Relaxed structures: Pnnm CuSe2(010) on P63/mmc MoS2(0001)

6 cells of CuSe2(010) on 12 of MoS2(0001), with [100] along [1-210]; the film is strained by −1.9% and −4.9% in the plane and +5.6% along its normal. The learned potential PET-MAD placed the film on the substrate, for up to three pairs of terminations. DFT then relaxed up to 6 Å on each side of the interface, with the rest of the substrate held and the rest of the film rigid, and the same atoms of each slab alone.

The interface (24 Cu, 48 Mo, 96 S and 48 Se atoms), relaxed in r2SCAN+rVV10:
216
Lattice="-4.7622 -8.2483 0 9.5243 -5.4989 0 0 0 50.4" pbc="T T F"
S 1.586 -10.08 7.194
S 4.761 -10.08 7.194
S -3.176 -7.33 7.194
S -0.001 -7.33 7.194
S 3.174 -7.33 7.194
S 6.348 -7.33 7.194
S -1.589 -4.581 7.194
S 1.586 -4.581 7.194
S 4.761 -4.581 7.194
S 7.936 -4.581 7.194
S -0.001 -1.832 7.194
S 3.174 -1.832 7.194
Mo 4.76 -11.914 8.749
Mo -0.002 -9.164 8.749
Mo 3.173 -9.164 8.749
Mo 6.347 -9.164 8.749
Mo -1.59 -6.415 8.749
Mo 1.585 -6.415 8.749
Mo 4.76 -6.415 8.749
Mo 7.935 -6.415 8.749
Mo -0.002 -3.666 8.749
Mo 3.173 -3.666 8.749
Mo 6.347 -3.666 8.749
Mo 1.585 -0.916 8.749
S 1.585 -10.079 10.305
S 4.76 -10.079 10.305
S -3.177 -7.33 10.305
S -0.002 -7.33 10.305
S 3.173 -7.33 10.305
S 6.347 -7.33 10.305
S -1.589 -4.58 10.305
S 1.585 -4.58 10.305
S 4.76 -4.58 10.305
S 7.935 -4.581 10.305
S -0.002 -1.831 10.305
S 3.173 -1.831 10.305
S 4.762 -11.914 13.355
S 0 -9.165 13.355
S 3.175 -9.165 13.355
S 6.349 -9.165 13.355
S -1.587 -6.415 13.355
S 1.587 -6.415 13.355
S 4.762 -6.415 13.355
S 7.937 -6.415 13.355
S 0 -3.666 13.355
S 3.175 -3.666 13.355
S 6.349 -3.666 13.355
S 1.587 -0.917 13.355
Mo 1.587 -10.081 14.91
Mo 4.762 -10.081 14.91
Mo -3.175 -7.332 14.91
Mo 0 -7.332 14.91
Mo 3.175 -7.332 14.91
Mo 6.349 -7.332 14.91
Mo -1.587 -4.582 14.91
Mo 1.587 -4.582 14.91
Mo 4.762 -4.582 14.91
Mo 7.937 -4.582 14.91
Mo 0 -1.833 14.91
Mo 3.175 -1.833 14.91
S 4.762 -11.914 16.466
S 0 -9.165 16.466
S 3.175 -9.165 16.466
S 6.349 -9.165 16.466
S -1.587 -6.415 16.466
S 1.587 -6.415 16.466
S 4.762 -6.415 16.466
S 7.937 -6.415 16.466
S 0 -3.666 16.466
S 3.175 -3.666 16.466
S 6.349 -3.666 16.466
S 1.587 -0.917 16.466
S 1.587 -10.081 19.556
S 4.762 -10.081 19.556
S -3.175 -7.332 19.556
S 0 -7.332 19.556
S 3.175 -7.332 19.556
S 6.349 -7.332 19.556
S -1.587 -4.582 19.556
S 1.587 -4.582 19.556
S 4.762 -4.582 19.556
S 7.937 -4.582 19.556
S 0 -1.833 19.556
S 3.175 -1.833 19.556
Mo 4.762 -11.914 21.112
Mo 0 -9.165 21.112
Mo 3.175 -9.165 21.112
Mo 6.349 -9.165 21.112
Mo -1.587 -6.415 21.112
Mo 1.587 -6.415 21.112
Mo 4.762 -6.415 21.112
Mo 7.937 -6.415 21.112
Mo 0 -3.666 21.112
Mo 3.175 -3.666 21.112
Mo 6.349 -3.666 21.112
Mo 1.587 -0.917 21.112
S 1.587 -10.081 22.667
S 4.762 -10.081 22.667
S -3.175 -7.332 22.667
S 0 -7.332 22.667
S 3.175 -7.332 22.667
S 6.349 -7.332 22.667
S -1.587 -4.582 22.667
S 1.587 -4.582 22.667
S 4.762 -4.582 22.667
S 7.937 -4.582 22.667
S 0 -1.833 22.667
S 3.175 -1.833 22.667
S 1.593 -11.91 25.726
S 4.758 -11.909 25.718
S -3.171 -9.162 25.694
S 0.01 -9.169 25.703
S 3.178 -9.162 25.727
S 6.346 -9.157 25.718
S -1.591 -6.409 25.697
S 1.6 -6.416 25.703
S 4.765 -6.415 25.726
S 7.924 -6.404 25.716
S 0.003 -3.665 25.696
S 3.187 -3.669 25.707
Mo -0.002 -7.325 27.243
Mo -0.001 -1.827 27.243
Mo 3.177 -12.827 27.281
Mo 1.59 -10.077 27.279
Mo 4.766 -10.078 27.277
Mo -3.168 -7.332 27.256
Mo 3.174 -7.33 27.279
Mo 6.352 -7.33 27.281
Mo -1.583 -4.58 27.258
Mo 1.594 -4.58 27.255
Mo 4.765 -4.578 27.275
Mo 3.177 -1.833 27.254
S 1.586 -11.911 28.838
S 4.784 -11.917 28.816
S 3.177 -9.162 28.848
S 6.364 -9.174 28.827
S -0.008 -9.143 28.798
S -1.581 -6.414 28.818
S 1.569 -6.414 28.808
S 4.763 -6.409 28.829
S 7.948 -6.417 28.837
S 0.013 -3.652 28.787
S 3.173 -3.66 28.828
S 1.585 -0.929 28.795
Se 3.607 -11.757 31.936
Se -2.708 -8.018 31.89
Se 6 -7.589 31.908
Se 2.861 -5.757 31.894
Se 0.422 -9.949 31.952
Se -0.391 -4.014 31.962
Cu 2.69 -9.677 32.824
Cu -0.479 -7.841 32.85
Cu 8.249 -7.391 32.828
Cu 1.894 -3.724 32.832
Cu 5.869 -11.499 32.858
Cu 5.083 -5.538 32.862
Se 1.886 -7.418 33.237
Se 1.088 -1.458 33.209
Se 5.049 -9.247 33.261
Se 7.432 -5.137 33.322
Se -1.309 -5.607 33.391
Se 4.252 -3.309 33.357
Se 5.431 -12.262 35.232
Se 2.265 -10.418 35.221
Se -0.914 -8.595 35.229
Se 7.82 -8.13 35.221
Se 4.639 -6.307 35.235
Se 1.466 -4.466 35.222
Cu 2.315 -6.655 35.948
Cu 3.107 -12.612 35.954
Cu -0.058 -10.784 35.956
Cu -3.235 -8.948 35.955
Cu 5.5 -8.492 35.95
Cu -0.855 -4.821 35.972
Se 6.341 -10.672 36.677
Se 3.178 -8.835 36.665
Se 0.007 -7.014 36.676
Se 8.734 -6.548 36.667
Se 5.556 -4.72 36.679
Se 2.378 -2.881 36.669
Se 3.573 -11.818 38.516
Se 0.398 -9.985 38.516
Se -2.776 -8.152 38.516
Se 5.954 -7.694 38.516
Se 2.78 -5.861 38.516
Se -0.395 -4.028 38.516
Cu 5.888 -11.469 39.258
Cu 2.713 -9.636 39.258
Cu -0.461 -7.803 39.258
Cu 8.269 -7.345 39.258
Cu 5.094 -5.512 39.258
Cu 1.919 -3.679 39.258
Se 5.037 -9.277 39.958
Se 1.863 -7.444 39.958
Se -1.312 -5.611 39.958
Se 7.418 -5.153 39.958
Se 4.244 -3.32 39.958
Se 1.069 -1.487 39.958
Se 5.454 -12.218 41.875
Se 2.279 -10.385 41.875
Se -0.896 -8.552 41.875
Se 7.835 -8.094 41.875
Se 4.66 -6.261 41.875
Se 1.485 -4.428 41.875
Cu 3.075 -12.672 42.33
Cu -0.1 -10.839 42.33
Cu -3.274 -9.006 42.33
Cu 5.456 -8.548 42.33
Cu 2.282 -6.715 42.33
Cu -0.893 -4.882 42.33
Se 6.385 -10.611 43.28
Se 3.21 -8.778 43.28
Se 0.035 -6.945 43.28
Se 8.766 -6.487 43.28
Se 5.591 -4.654 43.28
Se 2.416 -2.821 43.28

The strained slab of Pnnm CuSe2(010) alone (24 Cu and 48 Se atoms), relaxed in r2SCAN+rVV10:
72
Lattice="-4.7622 -8.2483 0 9.5243 -5.4989 0 0 0 25.6" pbc="T T F"
Se 3.615 -11.742 7.11
Se 0.44 -9.909 7.11
Se -2.735 -8.076 7.109
Se 5.996 -7.618 7.11
Se 2.821 -5.785 7.111
Se -0.354 -3.952 7.111
Cu 5.863 -11.514 8.056
Cu 2.688 -9.681 8.056
Cu -0.487 -7.848 8.057
Cu 8.243 -7.389 8.056
Cu 5.069 -5.556 8.056
Cu 1.894 -3.723 8.056
Se 5.051 -9.254 8.49
Se 1.876 -7.421 8.491
Se -1.298 -5.588 8.492
Se 7.432 -5.129 8.491
Se 4.258 -3.296 8.491
Se 1.083 -1.464 8.49
Se 5.434 -12.257 10.43
Se 2.26 -10.424 10.429
Se -0.915 -8.591 10.429
Se 7.816 -8.133 10.429
Se 4.641 -6.3 10.429
Se 1.466 -4.466 10.429
Cu 3.114 -12.61 11.162
Cu -0.061 -10.778 11.158
Cu -3.236 -8.945 11.159
Cu 5.495 -8.487 11.16
Cu 2.319 -6.654 11.156
Cu -0.855 -4.821 11.157
Se 6.35 -10.671 11.87
Se 3.175 -8.838 11.87
Se 0 -7.005 11.869
Se 8.731 -6.547 11.87
Se 5.556 -4.714 11.87
Se 2.382 -2.881 11.87
Se 3.574 -11.816 13.698
Se 0.399 -9.983 13.698
Se -2.775 -8.15 13.698
Se 5.955 -7.692 13.698
Se 2.781 -5.859 13.698
Se -0.394 -4.026 13.698
Cu 5.889 -11.466 14.439
Cu 2.714 -9.633 14.439
Cu -0.461 -7.8 14.439
Cu 8.27 -7.342 14.439
Cu 5.095 -5.509 14.439
Cu 1.92 -3.676 14.439
Se 5.038 -9.275 15.139
Se 1.864 -7.442 15.139
Se -1.311 -5.609 15.139
Se 7.419 -5.15 15.139
Se 4.245 -3.318 15.139
Se 1.07 -1.484 15.139
Se 5.455 -12.215 17.056
Se 2.28 -10.382 17.056
Se -0.895 -8.549 17.056
Se 7.836 -8.091 17.056
Se 4.661 -6.258 17.056
Se 1.486 -4.425 17.056
Cu 3.076 -12.67 17.511
Cu -0.099 -10.837 17.511
Cu -3.273 -9.004 17.511
Cu 5.457 -8.546 17.511
Cu 2.283 -6.713 17.511
Cu -0.892 -4.88 17.511
Se 6.386 -10.608 18.462
Se 3.211 -8.775 18.462
Se 0.036 -6.942 18.462
Se 8.767 -6.484 18.462
Se 5.592 -4.651 18.462
Se 2.417 -2.818 18.462
